Relaxed surfaces of Ni3GeSn (P-6m2)

Miller indices refer to the conventional cell with roughly a = 4.0 Å, c = 5.1 Å. A slab's termination, or an adsorbate's site, needn't be the most stable one. Unless it was free, the lattice is the bulk crystal's, which may come from another functional.

A (11-20) slab (5 Ge, 15 Ni and 5 Sn atoms), relaxed in RPBE:
25
Lattice="5.2508 0 0 0 6.9707 0 0 0 22.329" pbc="T T F"
Sn 2.625 2.239 7.136
Ni 0 2.421 7.075
Ge 0 4.795 7.05
Ni 1.246 0.027 7.317
Ni 4.005 0.027 7.317
Ge 0 1.18 9.099
Ni 1.275 3.463 9.146
Ni 3.976 3.463 9.146
Ni 0 5.775 9.207
Sn 2.625 5.751 9.159
Ni 0 2.249 11.165
Sn 2.625 2.323 11.165
Ge 0 4.563 11.165
Ni 1.291 6.953 11.165
Ni 3.96 6.953 11.165
Ni 0 5.775 13.122
Ge 0 1.18 13.23
Ni 1.275 3.463 13.183
Ni 3.976 3.463 13.183
Sn 2.625 5.751 13.17
Ni 1.246 0.027 15.012
Ni 4.005 0.027 15.012
Sn 2.625 2.239 15.193
Ni 0 2.421 15.254
Ge 0 4.795 15.279

A (11-20) slab with H added as an adsorbate (10 Ge, 1 H, 30 Ni and 10 Sn atoms), relaxed in RPBE with the first 30 atoms held:
51
Lattice="5.2508 6.9707 0 -5.2508 6.9707 0 0 0 22.329" pbc="T T F"
Ni 0 2.421 5.825
Ge 0 4.795 5.8
Ni 0 9.392 5.825
Ge 0 11.766 5.8
Sn -2.625 9.209 5.886
Sn 2.625 9.209 5.886
Ni -4.005 6.998 6.067
Ni -1.246 6.998 6.067
Ni 1.246 6.998 6.067
Ni 4.005 6.998 6.067
Ge 0 1.18 7.849
Ge 0 8.151 7.849
Ni -1.275 3.463 7.896
Ni 1.275 3.463 7.896
Sn -2.625 5.751 7.909
Sn 2.625 5.751 7.909
Ni -1.275 10.434 7.896
Ni 1.275 10.434 7.896
Ni 0 5.775 7.957
Ni 0 12.745 7.957
Ni 0 2.249 9.915
Ge 0 4.563 9.915
Ni -3.96 6.953 9.915
Ni -1.291 6.953 9.915
Ni 1.291 6.953 9.915
Ni 3.96 6.953 9.915
Ni 0 9.219 9.915
Sn -2.625 9.294 9.915
Sn 2.625 9.294 9.915
Ge 0 11.533 9.915
Ni -1.276 3.477 11.913
Ni 1.271 3.453 11.938
Sn 2.625 5.721 11.859
Sn -2.626 5.768 11.923
Ni 0.016 5.778 11.87
Ni -1.271 10.424 11.938
Ni 1.276 10.447 11.912
Ni -0.017 12.748 11.87
Ge -0.041 1.177 11.988
Ge 0.041 8.148 11.988
Ni 1.31 6.924 13.833
Ni 3.94 6.923 13.832
Ni -4.04 6.997 13.757
Ni -1.211 6.997 13.757
Sn -2.625 9.18 13.929
Ni -0.018 2.414 13.996
Ge -0.013 4.78 14.023
Sn 2.626 9.262 13.953
Ni 0.018 9.385 13.996
Ge 0.012 11.75 14.023
H 2.625 6.379 14.622

A (11-20) slab with H added as an adsorbate (10 Ge, 1 H, 30 Ni and 10 Sn atoms), relaxed in RPBE with the first 30 atoms held:
51
Lattice="5.2508 6.9707 0 -5.2508 6.9707 0 0 0 22.329" pbc="T T F"
Ni 0 2.421 5.825
Ge 0 4.795 5.8
Ni 0 9.392 5.825
Ge 0 11.766 5.8
Sn -2.625 9.209 5.886
Sn 2.625 9.209 5.886
Ni -4.005 6.998 6.067
Ni -1.246 6.998 6.067
Ni 1.246 6.998 6.067
Ni 4.005 6.998 6.067
Ge 0 1.18 7.849
Ge 0 8.151 7.849
Ni -1.275 3.463 7.896
Ni 1.275 3.463 7.896
Sn -2.625 5.751 7.909
Sn 2.625 5.751 7.909
Ni -1.275 10.434 7.896
Ni 1.275 10.434 7.896
Ni 0 5.775 7.957
Ni 0 12.745 7.957
Ni 0 2.249 9.915
Ge 0 4.563 9.915
Ni -3.96 6.953 9.915
Ni -1.291 6.953 9.915
Ni 1.291 6.953 9.915
Ni 3.96 6.953 9.915
Ni 0 9.219 9.915
Sn -2.625 9.294 9.915
Sn 2.625 9.294 9.915
Ge 0 11.533 9.915
Ni -1.274 3.459 11.946
Ni 1.271 3.458 11.946
Ni -0.002 5.771 11.866
Ni -1.271 10.453 11.904
Ni 1.269 10.452 11.905
Ni -0.001 12.764 11.874
Ge -0.002 1.191 11.97
Sn -2.635 5.769 11.952
Sn 2.633 5.77 11.953
Ge -0.002 8.149 11.976
Ni -4.011 7.031 13.834
Ni -1.244 7.007 13.766
Ni 1.238 7.006 13.768
Ni 4.008 7.032 13.834
Sn -2.606 9.23 13.907
Sn 2.603 9.23 13.908
Ni -0.001 2.393 14.046
Ge 0.001 4.782 14.022
Ni -0.001 9.397 13.995
Ge -0.007 11.754 14.009
H 0.001 0.844 14.786

A (11-20) slab with Cl added as an adsorbate (1 Cl, 10 Ge, 30 Ni and 10 Sn atoms), relaxed in RPBE with the first 30 atoms held:
51
Lattice="5.2508 6.9707 0 -5.2508 6.9707 0 0 0 22.329" pbc="T T F"
Ni 0 2.421 5.825
Ge 0 4.795 5.8
Ni 0 9.392 5.825
Ge 0 11.766 5.8
Sn -2.625 9.209 5.886
Sn 2.625 9.209 5.886
Ni -4.005 6.998 6.067
Ni -1.246 6.998 6.067
Ni 1.246 6.998 6.067
Ni 4.005 6.998 6.067
Ge 0 1.18 7.849
Ge 0 8.151 7.849
Ni -1.275 3.463 7.896
Ni 1.275 3.463 7.896
Sn -2.625 5.751 7.909
Sn 2.625 5.751 7.909
Ni -1.275 10.434 7.896
Ni 1.275 10.434 7.896
Ni 0 5.775 7.957
Ni 0 12.745 7.957
Ni 0 2.249 9.915
Ge 0 4.563 9.915
Ni -3.96 6.953 9.915
Ni -1.291 6.953 9.915
Ni 1.291 6.953 9.915
Ni 3.96 6.953 9.915
Ni 0 9.219 9.915
Sn -2.625 9.294 9.915
Sn 2.625 9.294 9.915
Ge 0 11.533 9.915
Ni -1.275 3.46 11.934
Ni 1.27 3.49 11.881
Sn -2.625 5.737 11.863
Ni -0.03 5.793 11.88
Sn 2.626 5.773 11.897
Ni 1.276 10.431 11.934
Ni -1.269 10.46 11.881
Ni 0.031 12.763 11.88
Ge 0.055 1.181 12.005
Ge -0.053 8.151 12.005
Ni 1.264 7.006 13.758
Ni 3.989 7.006 13.759
Ni -3.991 6.913 13.869
Ni -1.257 6.912 13.869
Sn 2.627 9.231 13.946
Sn -2.624 9.279 13.892
Ni 0.016 2.431 13.997
Ge 0.172 4.778 14.009
Ni -0.013 9.402 13.997
Ge -0.17 11.749 14.009
Cl -2.624 6.28 15.567

A (11-20) slab with Cl added as an adsorbate (1 Cl, 10 Ge, 30 Ni and 10 Sn atoms), relaxed in RPBE with the first 30 atoms held:
51
Lattice="5.2508 6.9707 0 -5.2508 6.9707 0 0 0 22.329" pbc="T T F"
Ni 0 2.421 5.825
Ge 0 4.795 5.8
Ni 0 9.392 5.825
Ge 0 11.766 5.8
Sn -2.625 9.209 5.886
Sn 2.625 9.209 5.886
Ni -4.005 6.998 6.067
Ni -1.246 6.998 6.067
Ni 1.246 6.998 6.067
Ni 4.005 6.998 6.067
Ge 0 1.18 7.849
Ge 0 8.151 7.849
Ni -1.275 3.463 7.896
Ni 1.275 3.463 7.896
Sn -2.625 5.751 7.909
Sn 2.625 5.751 7.909
Ni -1.275 10.434 7.896
Ni 1.275 10.434 7.896
Ni 0 5.775 7.957
Ni 0 12.745 7.957
Ni 0 2.249 9.915
Ge 0 4.563 9.915
Ni -3.96 6.953 9.915
Ni -1.291 6.953 9.915
Ni 1.291 6.953 9.915
Ni 3.96 6.953 9.915
Ni 0 9.219 9.915
Sn -2.625 9.294 9.915
Sn 2.625 9.294 9.915
Ge 0 11.533 9.915
Sn -2.631 5.779 11.95
Ni 0 5.775 11.869
Sn 2.631 5.779 11.95
Ni -1.26 10.473 11.875
Ni 1.26 10.473 11.875
Ni 0 12.808 11.88
Ge 0 1.226 12.029
Ni -1.266 3.463 11.955
Ni 1.266 3.463 11.955
Ge 0 8.144 11.961
Ni -1.243 7.027 13.772
Ni 1.243 7.027 13.772
Ni -3.985 6.991 13.861
Ni 3.985 6.991 13.861
Sn -2.592 9.261 13.856
Sn 2.592 9.261 13.856
Ge 0 4.838 14.05
Ni 0 9.366 13.986
Ge 0 11.707 13.957
Ni 0 2.477 14.114
Cl 0 0.807 15.771
